Relaxed structures: P-3m1 Nd2O2Se(01-11) on R-3m Ba3Nb2O8(01-12)

3 cells of Nd2O2Se(01-11) on 2 of Ba3Nb2O8(01-12), with [1-101] along [20-2-1]; the film is strained by +1.1% and +0.3% in the plane and −0.3% along its normal. The learned potential PET-MAD placed the film on the substrate, for up to three pairs of terminations. DFT then relaxed up to 6 Å on each side of the interface, with the rest of the substrate held and the rest of the film rigid, and the same atoms of each slab alone.

The interface (24 Ba, 16 Nb, 36 Nd, 100 O and 18 Se atoms), relaxed in r2SCAN+rVV10:
194
Lattice="6.0061 7.9162 0 -6.0061 7.9162 0 0 0 50.4" pbc="T T F"
O -0.548 5.894 6.562
O -0.548 13.81 6.562
Ba -2.871 4.947 7.138
Ba 3.135 4.947 7.138
O -0.544 0.85 7.53
O -0.544 8.766 7.53
Nb -0.049 7.051 7.896
Nb -0.049 14.967 7.896
O -4.215 6.821 8.364
O 1.791 6.821 8.364
O 1.659 3.398 8.727
O 1.66 11.314 8.727
O -1.536 3.591 8.859
O -1.536 11.507 8.859
Ba -2.746 9.051 9.006
Ba 3.26 9.051 9.006
O -1.215 6.671 9.307
O 4.791 6.67 9.307
Nb 0.084 3.256 9.711
Nb 0.084 11.173 9.711
O -0.064 1.651 10.609
O -0.064 9.567 10.609
Ba -2.985 5.156 10.754
Ba 3.021 5.156 10.754
O 0.237 4.549 11.027
O 0.237 12.465 11.027
O -3.073 7.823 11.363
O 2.933 7.823 11.363
Ba -0.004 7.215 11.719
Ba -0.004 15.131 11.719
O -2.962 10.799 11.919
O 3.044 10.799 11.919
Nb -3.003 9.132 12.684
Nb 3.003 9.132 12.684
O -1.495 5.683 13.396
O 1.495 5.683 13.396
O -1.495 13.599 13.396
O 1.495 13.599 13.396
Ba 0 3.359 13.569
Ba 0 11.276 13.569
O -4.511 8.952 13.741
O -1.495 8.952 13.741
O 1.495 8.952 13.741
O 4.511 8.952 13.741
Nb -3.003 5.503 14.453
Nb 3.003 5.503 14.453
O -3.003 11.765 15.258
O 3.003 11.765 15.258
Ba 0 7.45 15.433
Ba 0 15.366 15.433
O -3.003 6.827 15.744
O 3.003 6.827 15.744
O 0 2.17 16.068
O 0 10.086 16.068
Ba -3.003 9.463 16.38
Ba 3.003 9.463 16.38
O 0 5.148 16.554
O 0 13.064 16.554
Nb 0 3.494 17.36
Nb 0 11.411 17.36
O -4.498 7.961 18.072
O -1.508 7.961 18.072
O 1.508 7.961 18.072
O 4.498 7.961 18.072
Ba -3.003 5.638 18.244
Ba 3.003 5.638 18.244
O -1.508 3.314 18.416
O 1.508 3.314 18.416
O -1.508 11.23 18.416
O 1.508 11.23 18.416
Nb 0 7.781 19.129
Nb 0 15.697 19.129
O -0.015 13.986 19.804
O 0.009 6.118 19.878
Ba -3.075 9.695 20.175
Ba 3.079 9.693 20.177
O -0.019 1.16 20.452
O -0.005 9.098 20.471
O -3.004 4.374 20.747
O 3.033 4.403 20.736
Ba 0.001 11.784 20.95
Ba 0.013 3.83 21.076
O -3.114 7.304 21.085
O 3.076 7.343 21.208
Nb -3.03 5.72 22.01
Nb 3.033 5.706 22.045
O 1.603 2.236 22.722
O -1.499 2.292 22.812
Ba 0.05 7.909 22.783
O 1.402 5.586 22.907
O -1.408 5.662 22.899
O 1.393 13.351 22.928
O -1.392 13.321 22.961
Ba -0.009 15.752 23.018
O 1.614 9.997 23.251
O -1.557 9.948 23.375
Nb 3.266 9.874 24.137
Nb -3.271 9.855 24.15
Ba 0.039 11.846 24.478
Ba -0.045 4.398 24.659
O -3.856 8.162 24.674
O 3.775 8.154 24.653
O -2.455 3.448 25.218
O 2.337 3.417 25.212
O -0.051 13.816 26.382
O 1.833 6.079 26.532
O -1.955 6.084 26.552
Nd -4.021 7.123 26.946
Nd 3.907 7.114 26.929
Se -0.064 1.624 27.12
Se 1.803 9.557 27.117
Se -1.925 9.556 27.154
Nd -0.059 7.113 27.332
Nd -2.128 3.96 27.526
Nd 2.012 3.954 27.519
Nd -0.063 11.899 27.792
O -0.056 4.949 28.313
O -2.063 12.954 28.267
O 1.941 12.95 28.274
O -4.046 7.684 29.401
O 3.921 7.684 29.394
O -0.058 7.656 29.57
Nd -0.062 0.813 30.145
Nd -2.087 8.72 30.221
Nd 1.968 8.72 30.22
Se -2.083 3.153 30.413
Se 1.962 3.153 30.411
Nd -4.05 5.587 30.542
Nd 3.927 5.588 30.539
Se -0.06 11.104 30.491
Nd -0.059 5.491 30.579
O -2.072 6.594 31.29
O 1.953 6.596 31.29
O -0.063 14.534 31.254
O -0.061 1.282 32.575
O -2.063 9.198 32.575
O 1.941 9.198 32.575
Nd -4.065 10.26 33.335
Nd -0.06 10.259 33.335
Nd 3.943 10.259 33.335
Se -0.06 4.702 33.475
Se -2.062 12.618 33.475
Se 1.941 12.618 33.475
Nd -2.063 7.059 33.614
Nd 1.941 7.059 33.614
Nd -0.061 14.975 33.614
O -4.065 8.121 34.374
O -0.061 8.121 34.374
O 3.943 8.121 34.374
O -2.063 2.825 35.667
O 1.941 2.825 35.667
O -0.061 10.741 35.667
Nd -0.061 3.887 36.427
Nd -2.062 11.803 36.427
Nd 1.941 11.803 36.427
Se -2.062 6.245 36.567
Se 1.941 6.245 36.567
Se -0.061 14.161 36.567
Nd -4.065 8.602 36.706
Nd -0.061 8.602 36.706
Nd 3.943 8.602 36.706
O -0.061 1.748 37.466
O -2.063 9.664 37.466
O 1.941 9.664 37.466
O -0.061 4.368 38.759
O -2.063 12.284 38.759
O 1.941 12.284 38.759
Nd -2.063 5.454 39.532
Nd 1.94 5.454 39.532
Nd -0.062 13.371 39.532
Se -4.066 7.813 39.719
Se -0.063 7.813 39.719
Se 3.941 7.813 39.719
Nd -0.064 2.233 39.893
Nd -2.066 10.149 39.893
Nd 1.938 10.149 39.893
O -2.064 3.319 40.661
O 1.94 3.318 40.661
O -0.062 11.235 40.661
O -2.063 5.965 41.847
O 1.941 5.965 41.847
O -0.061 13.881 41.847
Nd -4.067 6.992 42.639
Nd -0.063 6.992 42.639
Nd 3.941 6.992 42.639
Nd -2.068 3.832 43.024
Nd 1.936 3.832 43.024
Nd -0.066 11.749 43.024
Se -0.063 1.402 43.065
Se -2.065 9.318 43.065
Se 1.939 9.318 43.065
O -0.064 4.906 43.589
O -2.066 12.822 43.589
O 1.938 12.822 43.589

The strained slab of P-3m1 Nd2O2Se(01-11) alone (36 Nd, 36 O and 18 Se atoms), relaxed in r2SCAN+rVV10:
90
Lattice="6.0061 7.9162 0 -6.0061 7.9162 0 0 0 30.24" pbc="T T F"
O -2.067 6.011 6.727
O 1.937 6.011 6.727
O -0.065 13.927 6.727
Se -0.065 1.599 7.228
Se -2.067 9.515 7.228
Se 1.937 9.515 7.228
Nd -4.069 7.048 7.288
Nd -0.065 7.048 7.288
Nd 3.939 7.048 7.288
Nd -2.067 3.922 7.662
Nd 1.937 3.922 7.662
Nd -0.065 11.838 7.662
O -0.065 4.936 8.417
O -2.067 12.853 8.417
O 1.937 12.853 8.417
O -4.069 7.613 9.573
O -0.065 7.613 9.573
O 3.939 7.613 9.573
Nd -0.065 0.765 10.305
Nd -2.067 8.681 10.305
Nd 1.937 8.681 10.305
Se -2.067 3.114 10.514
Se 1.937 3.114 10.514
Se -0.065 11.031 10.514
Nd -4.069 5.487 10.673
Nd -0.065 5.487 10.673
Nd 3.939 5.487 10.673
O -2.067 6.553 11.392
O 1.937 6.553 11.392
O -0.065 14.47 11.392
O -0.065 1.238 12.684
O -2.067 9.154 12.684
O 1.937 9.154 12.684
Nd -4.069 10.216 13.444
Nd -0.065 10.216 13.444
Nd 3.939 10.216 13.444
Se -0.065 4.658 13.584
Se -2.067 12.574 13.584
Se 1.937 12.574 13.584
Nd -2.067 7.016 13.723
Nd 1.937 7.016 13.723
Nd -0.065 14.932 13.723
O -4.069 8.077 14.483
O -0.065 8.077 14.483
O 3.939 8.077 14.483
O -2.067 2.781 15.776
O 1.937 2.781 15.776
O -0.065 10.698 15.776
Nd -0.065 3.843 16.536
Nd -2.067 11.759 16.536
Nd 1.937 11.759 16.536
Se -2.067 6.201 16.676
Se 1.937 6.201 16.676
Se -0.065 14.117 16.676
Nd -4.069 8.559 16.815
Nd -0.065 8.559 16.815
Nd 3.939 8.559 16.815
O -0.065 1.704 17.575
O -2.067 9.62 17.575
O 1.937 9.62 17.575
O -0.065 4.325 18.868
O -2.067 12.241 18.868
O 1.937 12.241 18.868
Nd -2.068 5.411 19.641
Nd 1.936 5.411 19.641
Nd -0.066 13.327 19.641
Se -4.071 7.769 19.828
Se -0.067 7.769 19.828
Se 3.937 7.769 19.828
Nd -0.068 2.189 20.002
Nd -2.07 10.105 20.002
Nd 1.934 10.105 20.002
O -2.069 3.275 20.771
O 1.935 3.275 20.771
O -0.067 11.191 20.771
O -2.067 5.921 21.956
O 1.937 5.921 21.956
O -0.066 13.837 21.956
Nd -4.072 6.949 22.749
Nd -0.068 6.949 22.749
Nd 3.937 6.949 22.749
Nd -2.072 3.789 23.134
Nd 1.932 3.789 23.134
Nd -0.07 11.705 23.134
Se -0.067 1.358 23.174
Se -2.069 9.274 23.174
Se 1.935 9.274 23.174
O -0.068 4.862 23.698
O -2.07 12.778 23.698
O 1.934 12.778 23.698
